Relaxed structures: Pmmn Cu3Al(021) on Fm-3m TiN(100)

2 cells of Cu3Al(021) on 10 of TiN(100), with [100] along [001]; the film is strained by +2.3% and +1.4% in the plane and −1.5% along its normal. The learned potential PET-MAD placed the film on the substrate, for up to three pairs of terminations. DFT then relaxed up to 6 Å on each side of the interface, with the rest of the substrate held and the rest of the film rigid, and the same atoms of each slab alone.

The interface (24 Al, 72 Cu, 60 N and 60 Ti atoms), relaxed in r2SCAN+rVV10:
216
Lattice="2.9929 2.9929 0 -14.9645 14.9645 0 0 0 38.4" pbc="T T F"
N 0.001 0 7.106
N -2.991 2.993 7.106
N 0.001 2.993 7.106
N -5.984 5.985 7.106
N -2.991 5.985 7.106
N -8.977 8.978 7.106
N -5.984 8.978 7.106
N -11.97 11.971 7.106
N -8.977 11.971 7.106
N -11.97 14.964 7.106
Ti 1.497 1.494 7.289
Ti -1.496 4.487 7.289
Ti 1.497 4.487 7.289
Ti -4.489 7.48 7.289
Ti -1.496 7.48 7.289
Ti -7.482 10.473 7.289
Ti -4.489 10.473 7.289
Ti -10.475 13.466 7.289
Ti -7.482 13.466 7.289
Ti -10.475 16.459 7.289
N 1.496 1.495 9.27
Ti -0.002 2.991 9.29
Ti 2.991 2.991 9.29
N -1.497 4.488 9.27
N 1.496 4.488 9.27
Ti -2.995 5.984 9.29
Ti -0.002 5.984 9.29
N -4.49 7.48 9.27
N -1.497 7.48 9.27
Ti -5.988 8.977 9.29
Ti -2.995 8.977 9.29
N -7.482 10.473 9.27
N -4.49 10.473 9.27
Ti -8.981 11.97 9.29
Ti -5.988 11.97 9.29
N -10.475 13.466 9.27
N -7.482 13.466 9.27
Ti -11.974 14.962 9.29
Ti -8.981 14.962 9.29
N -10.475 16.459 9.27
Ti 1.494 1.496 11.37
N 0 2.992 11.399
N 2.992 2.992 11.399
Ti -1.499 4.489 11.37
Ti 1.494 4.489 11.37
N -2.993 5.984 11.399
N 0 5.984 11.399
Ti -4.492 7.482 11.37
Ti -1.499 7.482 11.37
N -5.986 8.977 11.399
N -2.993 8.977 11.399
Ti -7.485 10.475 11.37
Ti -4.492 10.475 11.37
N -8.979 11.97 11.399
N -5.986 11.97 11.399
Ti -10.478 13.468 11.37
Ti -7.485 13.468 11.37
N -11.972 14.963 11.399
N -8.979 14.963 11.399
Ti -10.478 16.461 11.37
N 1.493 1.497 13.473
Ti -0.004 2.994 13.51
Ti 2.984 2.998 13.505
N -1.499 4.489 13.478
N 1.494 4.49 13.47
Ti -2.996 5.987 13.515
Ti 0.002 5.981 13.507
N -4.493 7.483 13.496
N -1.499 7.482 13.474
Ti -5.989 8.979 13.534
Ti -2.997 8.981 13.528
N -7.484 10.475 13.488
N -4.492 10.475 13.486
Ti -8.981 11.971 13.528
Ti -5.989 11.972 13.525
N -10.477 13.467 13.494
N -7.485 13.468 13.484
Ti -11.973 14.964 13.509
Ti -8.978 14.961 13.525
N -10.477 16.46 13.471
Ti 1.479 1.511 15.579
N -0.003 2.993 15.643
N 2.984 2.999 15.626
Ti -1.484 4.474 15.586
Ti 1.491 4.492 15.586
N -2.988 5.979 15.603
N 0.003 5.98 15.647
Ti -4.488 7.478 15.649
Ti -1.488 7.471 15.589
Ti -7.485 10.475 15.607
Ti -4.488 10.472 15.615
Ti -10.483 13.473 15.645
Ti -7.495 13.478 15.606
N -11.981 14.971 15.597
Ti -10.484 16.467 15.579
N -5.983 8.973 15.662
N -2.99 8.973 15.663
N -8.988 11.979 15.659
N -5.991 11.974 15.653
N -8.987 14.97 15.658
Ti -2.945 5.935 17.624
Ti -12.024 15.014 17.617
N 1.495 1.495 17.698
Ti -0.004 2.994 17.724
Ti 2.981 3.002 17.706
N -1.5 4.49 17.725
N 1.496 4.487 17.668
Ti 0.018 5.965 17.749
N -1.472 7.455 17.657
Ti -6.003 8.993 17.734
N -7.49 10.48 17.726
N -4.492 10.475 17.682
Ti -8.97 11.96 17.732
Ti -6.004 11.987 17.721
N -7.492 13.475 17.679
N -10.502 16.485 17.651
N -4.45 7.44 17.794
Ti -2.981 8.964 17.763
N -10.523 13.513 17.796
Ti -8.996 14.979 17.762
Cu -13.248 16.238 19.747
Cu -1.74 4.729 19.771
Al -4.017 7.007 19.844
Cu -7.485 10.475 19.791
Al -10.949 13.939 19.847
Cu -10.592 16.576 20.135
Cu -1.38 7.363 20.159
Cu -0.006 2.996 20.31
Cu -5.709 8.698 20.32
Cu -9.264 12.254 20.291
Al -5.09 11.073 20.541
Al 2.495 3.488 20.615
Cu 0.474 5.509 20.594
Cu -3.229 9.212 20.593
Cu -6.869 12.851 20.56
Cu -8.75 14.732 20.587
Cu -12.163 15.155 21.816
Cu -2.828 5.817 21.864
Cu 1.01 1.98 22.191
Al -1.024 4.012 22.173
Cu -4.657 7.646 22.192
Al -8.345 11.333 22.216
Cu -10.311 13.301 22.199
Cu -6.593 9.582 22.278
Cu 1.493 4.488 22.691
Cu -0.449 6.43 22.741
Al -2.224 8.206 22.706
Cu -4.131 10.115 22.735
Cu -7.851 13.833 22.723
Al -9.76 15.743 22.696
Cu -5.969 11.951 22.819
Cu -11.555 17.539 22.758
Cu 0 2.987 24.279
Cu -1.912 4.896 24.274
Cu -3.706 6.697 24.256
Al -5.597 8.591 24.323
Cu -9.366 12.35 24.298
Cu -11.241 14.233 24.259
Al -13.059 16.053 24.286
Cu -7.484 10.471 24.385
Cu 2.418 3.564 24.929
Al 0.556 5.42 24.933
Cu -6.175 6.181 24.937
Cu -1.319 7.297 24.941
Cu -5.064 11.046 24.929
Al -6.927 12.902 24.933
Cu -13.657 13.664 24.937
Cu -8.801 14.779 24.941
Cu 0.944 2.041 26.463
Cu -0.919 3.916 26.459
Al -2.794 5.797 26.467
Cu -4.657 7.653 26.469
Cu -6.539 9.524 26.463
Cu -8.401 11.399 26.459
Al -10.276 13.279 26.467
Cu -12.14 15.135 26.469
Cu -1.49 1.49 27.09
Cu -3.357 3.363 27.094
Cu -5.234 5.24 27.096
Al -7.095 7.095 27.085
Cu -8.972 8.972 27.09
Cu -10.84 10.846 27.094
Cu -12.716 12.722 27.096
Al -14.578 14.578 27.085
Al 0 2.996 28.638
Cu -1.859 4.855 28.624
Cu -3.758 6.754 28.643
Cu -5.599 8.594 28.634
Al -7.482 10.478 28.638
Cu -9.341 12.337 28.624
Cu -11.24 14.236 28.643
Cu -13.082 16.076 28.634
Cu -0.555 0.558 29.223
Cu -2.427 2.429 29.214
Al -4.296 4.3 29.249
Cu -6.17 6.173 29.227
Cu -8.037 8.041 29.223
Cu -9.91 9.911 29.214
Al -11.778 11.782 29.249
Cu -13.653 13.656 29.227
Cu 0.939 2.056 30.835
Cu -0.935 3.927 30.835
Cu -2.805 5.798 30.805
Cu -6.544 9.539 30.835
Cu -8.418 11.41 30.835
Cu -10.287 13.28 30.805
Al -4.687 7.68 30.923
Al -12.169 15.162 30.923
Cu -0.367 6.351 31.318
Cu -7.116 7.116 31.305
Cu -2.235 8.219 31.334
Cu -7.849 13.833 31.318
Cu -14.599 14.598 31.305
Cu -9.717 15.702 31.334
Al -1.492 1.492 31.378
Al -8.974 8.974 31.378

The strained slab of Pmmn Cu3Al(021) alone (24 Al and 72 Cu atoms), relaxed in r2SCAN+rVV10:
96
Lattice="2.9929 2.9929 0 -14.9645 14.9645 0 0 0 25.6" pbc="T T F"
Cu -0.025 3.012 7.119
Cu -1.88 4.867 7.144
Al -3.744 6.732 7.091
Cu -7.508 10.494 7.12
Cu -9.363 12.35 7.144
Al -11.227 14.213 7.091
Cu -5.62 8.607 7.156
Cu -13.102 16.089 7.156
Al 2.426 3.554 7.533
Al -5.057 11.037 7.533
Cu -1.313 7.294 7.645
Cu -3.196 9.176 7.632
Cu -8.796 14.776 7.645
Cu -10.678 16.659 7.632
Cu 0.547 5.433 7.663
Cu -6.936 12.916 7.663
Cu 0.931 2.058 9.233
Al -0.948 3.936 9.209
Cu -4.688 7.677 9.235
Cu -6.551 9.54 9.233
Al -8.431 11.418 9.21
Cu -12.17 15.159 9.235
Cu -2.817 5.806 9.262
Cu -10.299 13.288 9.262
Cu 1.507 4.474 9.837
Al -2.258 8.24 9.835
Cu -4.141 10.123 9.832
Cu -5.976 11.957 9.837
Al -9.741 15.723 9.835
Cu -11.623 17.606 9.832
Cu -0.394 6.375 9.857
Cu -7.877 13.857 9.857
Cu -0.013 2.998 11.389
Cu -1.883 4.867 11.388
Cu -3.748 6.739 11.391
Al -5.627 8.62 11.392
Cu -7.495 10.481 11.389
Cu -9.365 12.349 11.388
Cu -11.231 14.221 11.391
Al -13.109 16.102 11.392
Cu 2.406 3.575 12.027
Al 0.543 5.431 12.031
Cu -6.187 6.193 12.035
Cu -1.331 7.308 12.039
Cu -5.076 11.058 12.027
Al -6.939 12.914 12.031
Cu -13.669 13.675 12.035
Cu -8.813 14.791 12.039
Cu 0.931 2.053 13.562
Cu -0.931 3.928 13.557
Al -2.806 5.808 13.566
Cu -4.67 7.664 13.568
Cu -6.551 9.535 13.562
Cu -8.413 11.41 13.557
Al -10.288 13.29 13.566
Cu -12.152 15.146 13.568
Cu -3.37 3.375 14.192
Cu 1.491 4.494 14.189
Cu -5.246 5.252 14.194
Cu -8.984 8.984 14.189
Al -4.115 10.1 14.184
Cu -10.852 10.857 14.192
Cu -12.729 12.734 14.194
Al -11.597 17.582 14.184
Al -0.012 3.008 15.736
Cu -1.871 4.866 15.723
Cu -3.77 6.766 15.741
Cu -5.612 8.606 15.733
Al -7.494 10.49 15.736
Cu -9.353 12.349 15.723
Cu -11.252 14.248 15.741
Cu -13.094 16.088 15.733
Cu -0.567 0.57 16.321
Cu -2.44 2.441 16.312
Al -4.308 4.311 16.347
Cu -6.183 6.185 16.326
Cu -8.049 8.052 16.321
Cu -9.922 9.923 16.312
Al -11.79 11.793 16.347
Cu -13.665 13.667 16.326
Cu 0.926 2.068 17.934
Cu -0.948 3.939 17.933
Cu -2.817 5.809 17.904
Cu -6.556 9.55 17.934
Cu -8.43 11.421 17.933
Cu -10.3 13.292 17.904
Al -4.699 7.691 18.021
Al -12.181 15.174 18.021
Cu -0.379 6.362 18.416
Cu -2.247 8.231 18.432
Cu -4.136 10.12 18.404
Cu -7.861 13.845 18.416
Cu -9.729 15.713 18.432
Cu -11.618 17.602 18.404
Al 1.489 4.496 18.477
Al -5.994 11.978 18.477
